Relaxed crystal structures

MgNbN2 (P63/mmc), relaxed in r2SCAN:
{"group": "P6_3/mmc", "cell": {"a": 3.019, "c": 10.514}, "sites": [["Mg", "2a", 0, 0, 0], ["Nb", "2c", "1/3", "2/3", 0.25], ["N", "4f", "1/3", "2/3", 0.627]]}

LiMgN (Pnma), relaxed in r2SCAN:
{"group": "Pnma", "cell": {"a": 7.13, "b": 3.482, "c": 4.983}, "sites": [["Li", "4c", 0.0968, 0.25, 0.0271], ["Mg", "4c", 0.1437, 0.25, 0.5198], ["N", "4c", 0.3796, 0.25, 0.7691]]}
